Relaxed structures from a DFT study of a vacancy of O next to a vacancy of O in Y2O3 (Ia-3)

They can include metastable forms and reference structures, such as a clean host or a free molecule. Learned potentials proposed many of the starting structures, and made any amorphous part.

A periodic cell (O94Y64, charge +1, net moment 1 μB), relaxed in r2SCAN:
158
Lattice="0 -10.6089 -10.6089 10.6089 0 10.6089 -10.6089 -10.6089 0" pbc="T T T"
O -1.611 -11.885 -9.454
O -4.147 -14.303 -9.329
O -6.583 -17.061 -8.989
Y -7.956 -18.57 -7.95
Y -4.965 -15.907 -7.955
Y -2.654 -13.262 -7.959
Y -0.344 -10.611 -7.958
O -6.585 -14.683 -6.899
O -4.086 -11.787 -6.894
O 1.272 -9.456 -6.913
O -6.464 -19.612 -6.58
O -4.148 -17.516 -6.579
O -1.175 -12.216 -6.581
O -9 -17.193 -6.458
O -3.688 -14.646 -6.457
O -1.615 -9.339 -6.465
Y -5.254 -13.315 -5.583
Y 0.001 -7.964 -5.643
Y -2.644 -16.266 -5.303
Y -7.957 -15.557 -5.304
Y -2.657 -10.953 -5.301
Y 2.652 -10.269 -5.304
Y -5.307 -18.572 -4.965
Y -0.002 -13.259 -4.96
O -6.915 -17.193 -4.15
O -3.691 -19.948 -4.143
O -1.609 -14.642 -4.145
O 1.609 -11.885 -4.142
O -3.7 -9.334 -4.143
O -1.147 -17.533 -4.027
O -6.42 -14.361 -4.005
O -4.129 -12.224 -4.016
O 1.158 -9.003 -4.028
O -1.158 -6.906 -4.029
O -4.021 -17.083 -3.698
O 1.274 -14.751 -3.694
O -9.33 -14.683 -3.709
O -1.274 -11.764 -3.699
O 4.031 -9.456 -3.695
Y -2.659 -18.561 -2.655
Y -0.343 -15.911 -2.653
Y -4.964 -10.61 -2.655
Y 0.343 -10.608 -2.651
Y 2.651 -7.961 -2.658
Y -0.34 -5.298 -2.653
Y -5.625 -15.944 -2.641
Y -7.888 -13.303 -2.626
Y -2.641 -13.26 -2.643
Y 2.649 -13.258 -2.648
Y 5.648 -10.611 -2.65
Y -2.651 -7.955 -2.649
O -1.284 -20.059 -1.6
O 1.272 -17.071 -1.605
O -4.024 -14.756 -1.603
O -6.57 -11.775 -1.605
O 4.031 -11.767 -1.582
O -1.275 -9.444 -1.608
O 1.278 -6.452 -1.619
O -1.157 -14.309 -1.274
O -9.439 -12.221 -1.337
O 1.157 -12.215 -1.27
O -4.151 -8.997 -1.275
O 6.466 -9.001 -1.275
O 4.141 -6.919 -1.272
O -1.159 -3.694 -1.279
O -1.611 -17.19 -1.159
O -6.905 -14.639 -1.157
O -3.694 -11.879 -1.157
O 6.914 -11.885 -1.154
O 1.608 -9.332 -1.152
O -1.605 -6.569 -1.163
O 3.696 -14.637 -1.149
Y -0.005 -18.55 -0.329
Y -5.287 -13.257 -0.336
Y 5.3 -13.263 -0.332
Y -0.003 -7.955 -0.348
Y 2.654 -16.26 0.001
Y -2.653 -15.573 0
Y -7.949 -10.95 -0.004
Y 2.644 -10.95 0.005
Y -2.653 -10.257 0
Y 7.956 -10.267 0.001
Y 2.649 -5.651 0
Y -2.653 -4.957 0
Y -0.019 -13.257 0.337
Y -5.303 -7.954 0.349
Y 5.308 -7.941 0.331
Y 0.003 -2.654 0.333
O 3.713 -9.328 1.15
O 1.607 -4.028 1.15
O 1.6 -14.639 1.158
O -1.612 -11.879 1.158
O -6.914 -9.332 1.154
O -3.7 -6.569 1.164
O 6.914 -6.581 1.16
O 1.162 -17.528 1.273
O -4.149 -14.309 1.276
O -6.463 -12.215 1.271
O 4.133 -12.22 1.338
O -1.155 -8.996 1.276
O 9.446 -9.001 1.276
O 1.166 -6.913 1.271
O -1.281 -14.756 1.604
O 1.264 -11.775 1.607
O -4.031 -9.444 1.609
O 6.588 -9.45 1.601
O 4.031 -6.462 1.606
O -1.272 -4.137 1.606
O 1.272 -1.158 1.583
Y 0.32 -15.944 2.642
Y -2.665 -13.26 2.644
Y 2.582 -13.303 2.628
Y 5.013 -10.579 2.592
Y -2.655 -7.955 2.649
Y 2.651 -7.946 2.633
Y 2.654 -2.649 2.649
Y -5.649 -10.608 2.652
Y -0.343 -10.61 2.655
Y 7.962 -7.952 2.656
Y 0.347 -5.298 2.651
Y 5.647 -5.302 2.654
O -4.032 -11.764 3.7
O 1.282 -9.424 3.693
O -1.268 -6.466 3.697
O 9.324 -6.474 3.699
O 4.029 -4.142 3.695
O 1.115 -14.361 4.006
O -1.176 -12.224 4.017
O 4.146 -9.07 4.032
O 6.45 -6.924 4.028
O 1.157 -3.692 4.026
O -1.606 -9.334 4.144
O 1.616 -6.581 4.144
O 6.912 -4.033 4.146
O 3.695 -1.276 4.143
Y -0.009 -7.952 4.951
Y 5.305 -2.651 4.962
Y -2.65 -10.953 5.302
Y 2.651 -10.151 5.305
Y 7.947 -5.657 5.305
Y 2.651 -4.954 5.305
Y -0.052 -13.315 5.584
Y 5.313 -7.952 5.659
O 3.687 -6.581 6.466
O 8.991 -4.037 6.458
O 1.157 -9.07 6.578
O 4.147 -3.692 6.584
O 6.479 -1.607 6.582
O -1.22 -11.787 6.895
O 4.021 -9.424 6.917
O 6.571 -6.466 6.913
Y 0.29 -10.58 8.018
Y 2.652 -7.946 7.976
Y 4.956 -5.298 7.959
Y 7.957 -2.654 7.96
O 6.575 -4.137 9.004
O 4.137 -6.913 9.339
O 1.591 -9.328 9.46

A periodic cell (O94Y64, charge -1, net moment 1 μB), relaxed in r2SCAN:
158
Lattice="0 -10.6089 -10.6089 10.6089 0 10.6089 -10.6089 -10.6089 0" pbc="T T T"
O -1.601 -11.883 -9.46
O -4.145 -14.302 -9.334
O -6.582 -17.065 -8.99
Y -7.954 -18.565 -7.954
Y -2.655 -13.266 -7.952
Y -0.344 -10.611 -7.962
Y -4.968 -15.895 -7.945
O -6.589 -14.7 -6.897
O -4.03 -11.775 -6.919
O 1.275 -9.458 -6.916
O -6.464 -19.611 -6.576
O -4.149 -17.521 -6.578
O -1.154 -12.218 -6.583
O -8.997 -17.204 -6.461
O -3.675 -14.649 -6.479
O -1.604 -9.338 -6.468
Y -5.296 -13.266 -5.568
Y 0 -7.959 -5.648
Y -2.65 -16.258 -5.308
Y -7.957 -15.558 -5.304
Y -2.651 -10.958 -5.306
Y 2.652 -10.264 -5.304
Y -5.306 -18.567 -4.96
Y 0.002 -13.258 -4.959
O -3.694 -9.336 -4.157
O -3.702 -19.947 -4.14
O -6.918 -17.204 -4.147
O -1.599 -14.642 -4.148
O 1.616 -11.882 -4.147
O -1.153 -17.525 -4.025
O -6.421 -14.383 -4.011
O -4.077 -12.24 -4.024
O 1.158 -9.002 -4.032
O -1.157 -6.912 -4.03
O -4.023 -17.084 -3.697
O -9.326 -14.701 -3.711
O 1.275 -14.749 -3.694
O -1.256 -11.765 -3.699
O 4.028 -9.458 -3.692
Y -2.652 -18.567 -2.657
Y -0.344 -15.913 -2.652
Y -7.884 -13.236 -2.691
Y -5.006 -10.636 -2.707
Y 0.347 -10.606 -2.651
Y 2.648 -7.956 -2.653
Y -0.337 -5.286 -2.663
Y -5.633 -15.934 -2.638
Y -2.637 -13.257 -2.641
Y 2.65 -13.257 -2.648
Y 5.647 -10.612 -2.646
Y -2.662 -7.965 -2.65
O -1.286 -20.054 -1.602
O 1.267 -17.061 -1.598
O -4.016 -14.759 -1.606
O 4.028 -11.767 -1.595
O -1.274 -9.448 -1.608
O 1.276 -6.456 -1.617
O -6.554 -11.769 -1.549
O -1.153 -14.317 -1.274
O -9.432 -12.217 -1.311
O 1.154 -12.219 -1.289
O -4.155 -9.005 -1.282
O 6.462 -8.999 -1.275
O 4.139 -6.927 -1.271
O -1.161 -3.693 -1.274
O -1.614 -17.19 -1.16
O -6.89 -14.64 -1.155
O 3.691 -14.633 -1.154
O -3.688 -11.886 -1.163
O 1.606 -9.331 -1.157
O -1.607 -6.574 -1.163
O 6.904 -11.883 -1.148
Y -0.002 -18.561 -0.342
Y -5.295 -13.26 -0.337
Y 5.294 -13.261 -0.327
Y -0.004 -7.956 -0.338
Y 2.648 -16.249 0.009
Y -2.653 -15.573 0
Y -7.952 -10.95 -0.007
Y 2.646 -10.95 0.008
Y -2.653 -10.268 0.001
Y 7.956 -10.264 0
Y 2.655 -5.64 -0.008
Y -2.653 -4.959 0
Y -0.01 -13.26 0.338
Y -5.302 -7.956 0.339
Y 5.305 -7.952 0.343
Y 0.009 -2.651 0.329
O 3.708 -9.327 1.149
O 1.585 -14.639 1.156
O -1.618 -11.886 1.164
O -6.911 -9.331 1.158
O -3.698 -6.574 1.164
O 6.917 -6.582 1.161
O 1.612 -4.024 1.155
O 1.164 -17.536 1.272
O -4.154 -14.317 1.275
O -6.46 -12.219 1.289
O 4.126 -12.216 1.312
O -1.15 -9.004 1.283
O 9.451 -8.999 1.276
O 1.165 -6.899 1.268
O 1.248 -11.768 1.55
O -1.289 -14.759 1.606
O -4.032 -9.448 1.609
O 6.591 -9.445 1.603
O 4.036 -6.452 1.599
O -1.266 -4.142 1.599
O 1.275 -1.158 1.596
Y 0.327 -15.933 2.64
Y -2.669 -13.258 2.642
Y 4.987 -10.606 2.633
Y 0.348 -5.3 2.65
Y 2.653 -2.647 2.649
Y 2.578 -13.235 2.693
Y -5.652 -10.606 2.652
Y -0.3 -10.637 2.708
Y -2.643 -7.965 2.651
Y 2.656 -7.952 2.652
Y 7.956 -7.958 2.658
Y 5.647 -5.305 2.654
O -4.05 -11.766 3.7
O 1.264 -9.354 3.665
O -1.269 -6.465 3.695
O 9.327 -6.475 3.698
O 4.028 -4.14 3.694
O 1.117 -14.383 4.013
O -1.23 -12.24 4.025
O 4.142 -9.043 4.028
O 6.456 -6.917 4.026
O 1.157 -3.685 4.026
O 1.616 -6.555 4.145
O 6.902 -4.033 4.149
O 3.687 -1.273 4.148
O -1.612 -9.336 4.158
Y 0.011 -7.959 4.955
Y 5.301 -2.649 4.96
Y -2.655 -10.958 5.308
Y 2.651 -10.267 5.304
Y 7.954 -5.649 5.31
Y 2.651 -4.947 5.305
Y -0.009 -13.265 5.569
Y 5.292 -7.959 5.655
O 3.687 -6.555 6.465
O 8.978 -4.041 6.48
O 1.162 -9.043 6.581
O 4.146 -3.685 6.584
O 6.457 -1.609 6.584
O -1.276 -11.775 6.921
O 4.039 -9.355 6.944
O 6.572 -6.465 6.915
Y 0.316 -10.606 7.976
Y 2.647 -7.952 7.958
Y 4.955 -5.301 7.96
Y 7.958 -2.657 7.953
O 6.569 -4.143 9.011
O 4.139 -6.9 9.342
O 1.596 -9.327 9.461
